NaCuSnN2 (P-4m2)

NaCuSnN2 was built from KCuTiN2 (P-4m2; itself a randomly generated crystal) by replacing K by Na, then replacing Ti by Sn.

The geometry is from PBEsol (VASP, 520 eV cutoff) under symmetry constraints. Values from the machine-learned potential PET-MAD-S 1.6 and PBE (Quantum ESPRESSO) follow a separate relaxation.

Computing times, on virtual CPUs of a shared server
Method | k-points | One run
PBEsol (VASP) | 7×7×4 | not given
PBE (Quantum ESPRESSO) | 7×7×4 | 3.1 min on 2 CPUs
r2SCAN (GPAW) | 7×7×4 | not given
PET-MAD-S 1.6 | n/a | under 1 s on 1 CPU
One run is the wall time to compute the 5-atom cell from scratch, at fixed geometry with those k-points, plus any analysis of its bands, orbitals and charges, which differs between methods.

A machine-learned potential finds that this structure, once disturbed, distorts and gains at least 216 meV per atom.

The crystal is tetragonal (P-4m2). Its primitive cell in POSCAR format:
NaCuSnN2
1.0
3.6886 0 0
0 3.6886 0
0 0 5.6826
N Na Sn Cu
2 1 1 1
Direct
0.5 0 0.2974
0 0.5 0.7026
0 0 0
0.5 0.5 0.5
0 0 0.5

Method | Formation energy (eV/atom) | Volume per atom (Å³) | Bulk modulus (GPa) | Highest TO phonon at Γ (cm⁻¹)
PBEsol | 0.342 | 15.46 | n/a | 422
PET-MAD-S 1.6 | 0.314 | 15.43 | 70 | 459
PBE | n/a | 16.05 | n/a | n/a

It has no band gap in PBEsol. Local-orbital PBE in the program CP2K disagrees on the formation energy, giving 0.477 eV/atom.

At 0 K, PBEsol finds it unstable, with imaginary vibration at the zone centre (down to 63i cm⁻¹). In PBEsol it is unstable against its elements.